Relaxed surfaces of MnGe (P6/mmm)

Miller indices refer to the conventional cell with roughly a = 5.1 Å, c = 4.1 Å. A slab's termination, or an adsorbate's site, needn't be the most stable one. Unless it was free, the lattice is the bulk crystal's, which may come from another functional.

A (0001) slab (9 Ge and 9 Mn atoms, net moment 20.2 μB), relaxed in RPBE with the first 10 atoms held:
18
Lattice="5.1337 0 0 -2.5668 4.4459 0 0 0 24.5378" pbc="T T F"
Ge 0 0 5.609
Mn 2.567 0 5.87
Mn -1.283 2.223 5.87
Mn 1.283 2.223 5.87
Ge 2.567 1.482 7.971
Ge 0 2.964 7.971
Ge 0 0 9.993
Mn 2.567 0 9.993
Mn -1.283 2.223 9.993
Mn 1.283 2.223 9.993
Ge 2.567 1.482 12.062
Ge 0 2.964 12.062
Mn 2.567 0 14.099
Mn -1.283 2.223 14.099
Mn 1.283 2.223 14.099
Ge 0 0 14.155
Ge 2.567 1.482 16.181
Ge 0 2.964 16.181

A (0001) slab with H added as an adsorbate (27 Ge, 1 H and 27 Mn atoms, net moment 60.1 μB), relaxed in RPBE with the first 24 atoms held:
55
Lattice="0 8.8918 0 -7.7005 4.4459 0 0 0 24.5378" pbc="T T F"
Ge -2.567 1.482 5.874
Ge -5.134 2.964 5.874
Ge 0 2.964 5.874
Ge -5.134 5.928 5.874
Ge 0 5.928 5.874
Ge -2.567 7.41 5.874
Ge 0 0 7.899
Ge -2.567 4.446 7.899
Ge -5.134 8.892 7.899
Mn -3.85 2.223 7.956
Mn -1.283 2.223 7.956
Mn -5.134 4.446 7.956
Mn 0 4.446 7.956
Mn -6.417 6.669 7.956
Mn -3.85 6.669 7.956
Mn -1.283 6.669 7.956
Mn -2.567 8.892 7.956
Mn -6.417 11.115 7.956
Ge -2.567 1.482 9.993
Ge -5.134 2.964 9.993
Ge 0 2.964 9.993
Ge -5.134 5.928 9.993
Ge 0 5.928 9.993
Ge -2.567 7.41 9.993
Ge -7.699 4.445 12.048
Ge -2.567 4.447 12.048
Ge -5.135 8.891 12.048
Mn -3.85 2.223 12.052
Mn -1.284 2.223 12.052
Mn -5.132 4.445 12.066
Mn -0.002 4.445 12.066
Mn -6.419 6.668 12.066
Mn -3.85 6.671 12.066
Mn -1.283 6.671 12.066
Mn -2.567 8.892 12.052
Mn -6.415 11.113 12.066
Ge -2.567 1.482 14.066
Ge -5.122 2.957 14.092
Ge -0.012 2.957 14.092
Ge -5.134 5.928 14.089
Ge 0 5.928 14.089
Ge -2.567 7.424 14.092
Mn -3.845 2.22 16.17
Mn -1.289 2.22 16.17
Mn -5.127 4.441 16.188
Mn -0.006 4.441 16.188
Mn -6.425 6.666 16.188
Mn -3.849 6.677 16.188
Mn -1.285 6.677 16.188
Mn -2.567 8.898 16.17
Mn -6.409 11.112 16.188
Ge -7.693 4.442 16.429
Ge -2.567 4.454 16.429
Ge -5.141 8.888 16.429
H -2.567 1.482 17.193

A (0001) slab with Cl added as an adsorbate (1 Cl, 27 Ge and 27 Mn atoms, net moment 59.7 μB), relaxed in RPBE with the first 24 atoms held:
55
Lattice="0 8.8918 0 -7.7005 4.4459 0 0 0 24.5378" pbc="T T F"
Ge -2.567 1.482 5.874
Ge -5.134 2.964 5.874
Ge 0 2.964 5.874
Ge -5.134 5.928 5.874
Ge 0 5.928 5.874
Ge -2.567 7.41 5.874
Ge 0 0 7.899
Ge -2.567 4.446 7.899
Ge -5.134 8.892 7.899
Mn -3.85 2.223 7.956
Mn -1.283 2.223 7.956
Mn -5.134 4.446 7.956
Mn 0 4.446 7.956
Mn -6.417 6.669 7.956
Mn -3.85 6.669 7.956
Mn -1.283 6.669 7.956
Mn -2.567 8.892 7.956
Mn -6.417 11.115 7.956
Ge -2.567 1.482 9.993
Ge -5.134 2.964 9.993
Ge 0 2.964 9.993
Ge -5.134 5.928 9.993
Ge 0 5.928 9.993
Ge -2.567 7.41 9.993
Mn -3.848 2.222 12.05
Mn -1.286 2.222 12.05
Ge -7.697 4.444 12.051
Mn -5.124 4.441 12.067
Ge -2.567 4.45 12.051
Mn -0.009 4.441 12.067
Mn -6.426 6.663 12.067
Mn -3.851 6.679 12.067
Mn -1.283 6.679 12.067
Ge -5.137 8.89 12.051
Mn -2.567 8.894 12.05
Mn -6.408 11.109 12.067
Ge -2.567 1.482 14.087
Ge -5.094 2.941 14.097
Ge -0.039 2.941 14.097
Ge -5.134 5.928 14.079
Ge 0 5.928 14.079
Ge -2.567 7.455 14.097
Mn -3.849 2.222 16.213
Mn -1.285 2.222 16.213
Mn -5.112 4.445 16.161
Mn -0.022 4.445 16.161
Mn -6.429 6.651 16.161
Mn -3.86 6.688 16.161
Mn -1.273 6.688 16.161
Mn -2.567 8.894 16.213
Mn -6.405 11.096 16.161
Ge -7.645 4.414 16.347
Ge -2.567 4.51 16.347
Ge -5.189 8.86 16.347
Cl -2.567 1.482 18.158

A (0001) slab (27 Ge and 27 Mn atoms, net moment 61 μB), relaxed in RPBE with the first 24 atoms held:
54
Lattice="0 8.8918 0 -7.7005 4.4459 0 0 0 24.5378" pbc="T T F"
Ge -2.567 1.482 5.874
Ge -5.134 2.964 5.874
Ge 0 2.964 5.874
Ge -5.134 5.928 5.874
Ge 0 5.928 5.874
Ge -2.567 7.41 5.874
Ge 0 0 7.899
Ge -2.567 4.446 7.899
Ge -5.134 8.892 7.899
Mn -3.85 2.223 7.956
Mn -1.283 2.223 7.956
Mn -5.134 4.446 7.956
Mn 0 4.446 7.956
Mn -6.417 6.669 7.956
Mn -3.85 6.669 7.956
Mn -1.283 6.669 7.956
Mn -2.567 8.892 7.956
Mn -6.417 11.115 7.956
Ge -2.567 1.482 9.993
Ge -5.134 2.964 9.993
Ge 0 2.964 9.993
Ge -5.134 5.928 9.993
Ge 0 5.928 9.993
Ge -2.567 7.41 9.993
Ge 0 0 12.048
Ge -2.567 4.446 12.048
Ge -5.134 8.892 12.048
Mn -3.85 2.223 12.064
Mn -1.284 2.223 12.064
Mn -5.133 4.446 12.064
Mn 0 4.446 12.064
Mn -6.417 6.669 12.064
Mn -3.85 6.669 12.064
Mn -1.283 6.669 12.064
Mn -2.567 8.892 12.064
Mn -6.417 11.115 12.064
Ge -2.567 1.482 14.087
Ge -5.132 2.963 14.086
Ge -0.001 2.963 14.086
Ge -5.134 5.928 14.086
Ge 0 5.928 14.086
Ge -2.567 7.411 14.086
Mn -3.85 2.223 16.194
Mn -1.283 2.223 16.194
Mn -5.133 4.446 16.19
Mn -0.001 4.446 16.19
Mn -6.417 6.668 16.19
Mn -3.851 6.669 16.19
Mn -1.283 6.669 16.19
Mn -2.567 8.892 16.194
Mn -6.417 11.114 16.19
Ge -7.699 4.445 16.46
Ge -2.567 4.447 16.46
Ge -5.135 8.891 16.46
